Relaxed structures: Y2FeC2

One point defect at a time was put into Y2FeC2: C vacancy (next to 1 Fe); C vacancy (next to 2 Fe); Y vacancy (5-fold site). The perfect cell has 30 atoms. Its lattice was held, and the atoms relaxed.

Y2FeC2 (C2/m), spin-polarized, relaxed in r2SCAN:
{"group": "C2/m", "cell": {"a": 10.913, "b": 5.066, "c": 6.681, "beta": 120.66}, "sites": [["C", "4i", 0.0155, 0.5, 0.2928], ["C", "4i", 0.1871, 0, 0.1133], ["Fe", "4i", 0.128, 0.5, 0.6287], ["Y", "4i", 0.038, 0, 0.2775], ["Y", "4i", 0.1817, 0.5, 0.1116]]}

A neutral C vacancy (next to 1 Fe) in Y2FeC2 (C2/m), 30-atom cell, spin-polarized, relaxed in r2SCAN:
29
Lattice="3.4621 0 -5.7138 5.456 -7.5996 0.0525 -5.456 -7.5996 -0.0525" pbc="T T T"
Y -0.418 -10.183 -5.091
Y 5.061 -7.6 -5.076
Y -0.418 -5.016 -5.091
C 5.121 -10.136 -5.041
C 5.121 -5.063 -5.041
Y -2.532 -7.6 -4.201
Y 2.911 -10.123 -4.116
C 2.592 -7.6 -4.057
Y 2.911 -5.076 -4.116
C 2.622 -12.671 -4.034
C 2.622 -2.529 -4.034
Fe 0.785 -12.706 -3.595
Fe 0.785 -2.493 -3.595
Fe 0.762 -7.6 -3.519
Fe 2.697 -12.702 -2.097
Fe 2.703 -7.6 -2.116
Fe 2.697 -2.497 -2.097
C 0.843 -7.6 -1.657
Y 5.912 -7.6 -1.729
C 0.86 -12.691 -1.649
Y 0.538 -10.151 -1.596
Y 0.538 -5.048 -1.596
C 0.86 -2.508 -1.649
Y -1.535 -7.6 -0.706
C -1.662 -10.11 -0.639
Y 3.867 -10.135 -0.597
C 3.833 -7.6 -0.613
C -1.662 -5.089 -0.639
Y 3.867 -5.064 -0.597

A neutral C vacancy (next to 1 Fe) in Y2FeC2 (C2/m), 30-atom cell, spin-polarized, relaxed in PBEsol:
29
Lattice="3.4605 0 -5.6248 5.3786 -7.4656 0.0063 -5.3786 -7.4656 -0.0063" pbc="T T T"
Y -0.349 -9.982 -4.971
C 5.078 -9.955 -5.013
Y 5.059 -7.466 -5.015
C 5.078 -4.976 -5.013
Y -0.349 -4.949 -4.971
Y -2.39 -7.466 -4.051
Y 2.919 -9.945 -4.022
Y 2.919 -4.986 -4.022
C 2.593 -12.461 -3.932
C 2.568 -7.466 -3.946
C 2.593 -2.47 -3.932
Fe 0.795 -12.459 -3.542
Fe 0.804 -7.466 -3.481
Fe 0.795 -2.472 -3.542
Fe 2.654 -12.463 -2.063
Fe 2.677 -7.466 -2.08
Fe 2.654 -2.468 -2.063
Y 5.835 -7.466 -1.762
C 0.87 -12.458 -1.668
C 0.851 -7.466 -1.682
C 0.87 -2.473 -1.668
Y 0.526 -9.961 -1.608
Y 0.526 -4.97 -1.608
Y -1.532 -7.466 -0.661
Y 3.807 -9.953 -0.624
C -1.631 -9.934 -0.595
C 3.812 -7.466 -0.603
C -1.631 -4.997 -0.595
Y 3.807 -4.978 -0.624

A neutral C vacancy (next to 2 Fe) in Y2FeC2 (C2/m), 30-atom cell, spin-polarized, relaxed in r2SCAN:
29
Lattice="3.4621 0 -5.7138 5.456 -7.5996 0.0525 -5.456 -7.5996 -0.0525" pbc="T T T"
Y -0.419 -10.155 -5.098
C 5.1 -10.114 -5.091
C -0.346 -7.6 -5.085
Y 5.109 -7.6 -5.07
C 5.1 -5.086 -5.091
Y -0.419 -5.045 -5.098
Y 2.919 -10.108 -4.123
Y -2.532 -7.6 -4.132
C 2.62 -7.6 -4.068
Y 2.919 -5.091 -4.123
C 2.597 -12.665 -4.035
C 2.597 -2.534 -4.035
Fe 0.752 -12.683 -3.606
Fe 0.765 -7.6 -3.582
Fe 0.752 -2.517 -3.606
Fe 2.88 -7.6 -2.178
Fe 2.675 -12.674 -2.11
Fe 2.675 -2.526 -2.11
C 0.847 -12.654 -1.666
C 0.847 -2.545 -1.666
Y 0.539 -10.153 -1.599
Y 0.539 -5.046 -1.599
Y 6 -7.6 -1.512
C -1.654 -10.12 -0.671
C -1.654 -5.08 -0.671
Y 3.859 -10.134 -0.596
Y -1.693 -7.6 -0.613
C 3.834 -7.6 -0.561
Y 3.859 -5.065 -0.596

A neutral C vacancy (next to 2 Fe) in Y2FeC2 (C2/m), 30-atom cell, spin-polarized, relaxed in PBEsol:
29
Lattice="3.4605 0 -5.6248 5.3786 -7.4656 0.0063 -5.3786 -7.4656 -0.0063" pbc="T T T"
Y -0.36 -9.98 -4.988
C 5.072 -9.93 -5.046
C -0.301 -7.466 -4.968
Y 5.063 -7.466 -5.012
Y -0.36 -4.951 -4.988
C 5.072 -5.001 -5.046
Y 2.925 -9.936 -4.023
Y -2.448 -7.466 -3.998
Y 2.925 -4.995 -4.023
C 2.575 -12.437 -3.936
C 2.58 -7.466 -3.94
C 2.575 -2.495 -3.936
Fe 0.779 -12.449 -3.552
Fe 0.779 -2.482 -3.552
Fe 0.797 -7.466 -3.527
Fe 2.654 -12.436 -2.076
Fe 2.84 -7.466 -2.129
Fe 2.654 -2.496 -2.076
C 0.869 -12.435 -1.687
C 0.869 -2.496 -1.687
Y 0.528 -9.922 -1.623
Y 5.91 -7.466 -1.586
Y 0.528 -5.009 -1.623
Y 3.811 -9.966 -0.634
C -1.616 -9.935 -0.614
Y -1.67 -7.466 -0.593
C 3.794 -7.466 -0.573
C -1.616 -4.997 -0.614
Y 3.811 -4.965 -0.634

A neutral Y vacancy (5-fold site) in Y2FeC2 (C2/m), 30-atom cell, spin-polarized, relaxed in r2SCAN:
29
Lattice="3.4621 0 -5.7138 5.456 -7.5996 0.0525 -5.456 -7.5996 -0.0525" pbc="T T T"
Y -0.407 -10.172 -5.115
C 5.034 -10.091 -5.082
Y 5.068 -7.6 -5.075
C 5.034 -5.108 -5.082
Y -0.407 -5.028 -5.115
C -0.347 -7.6 -4.857
Y 2.842 -10.093 -4.195
Y 2.842 -5.106 -4.195
C 2.605 -12.641 -4.035
Y -2.494 -7.6 -4.046
C 2.752 -7.6 -3.958
C 2.605 -2.558 -4.035
Fe 0.974 -7.6 -3.654
Fe 0.714 -12.668 -3.618
Fe 0.714 -2.531 -3.618
Fe 2.607 -12.526 -2.128
Fe 2.86 -7.6 -2.1
Fe 2.607 -2.673 -2.128
C 1.094 -7.6 -1.814
C 0.811 -12.624 -1.65
C 0.811 -2.575 -1.65
Y 0.442 -10.03 -1.595
Y 0.442 -5.169 -1.595
Y 6.168 -7.6 -1.407
C -1.753 -10.263 -0.751
C -1.753 -4.937 -0.751
Y 3.868 -10.08 -0.605
C 3.928 -7.6 -0.582
Y 3.868 -5.12 -0.605

A neutral Y vacancy (5-fold site) in Y2FeC2 (C2/m), 30-atom cell, spin-polarized, relaxed in PBEsol:
29
Lattice="3.4605 0 -5.6248 5.3786 -7.4656 0.0063 -5.3786 -7.4656 -0.0063" pbc="T T T"
Y -0.375 -10 -4.996
C 5.01 -9.923 -5.034
Y 5.065 -7.466 -4.997
C 5.01 -5.008 -5.034
Y -0.375 -4.931 -4.996
C -0.318 -7.466 -4.804
Y 2.862 -9.913 -4.071
Y 2.862 -5.018 -4.071
C 2.563 -12.416 -3.94
Y -2.427 -7.466 -3.919
C 2.771 -7.466 -3.891
C 2.563 -2.515 -3.94
Fe 0.758 -12.447 -3.568
Fe 0.991 -7.466 -3.615
Fe 0.758 -2.484 -3.568
Fe 2.597 -12.292 -2.082
Fe 2.838 -7.466 -2.062
Fe 2.597 -2.639 -2.082
C 1.082 -7.466 -1.777
C 0.818 -12.383 -1.694
C 0.818 -2.548 -1.694
Y 0.447 -9.846 -1.601
Y 0.447 -5.086 -1.601
Y 6.081 -7.466 -1.469
C -1.731 -10.026 -0.687
C -1.731 -4.906 -0.687
Y 3.795 -9.915 -0.647
C 3.906 -7.466 -0.562
Y 3.795 -5.016 -0.647
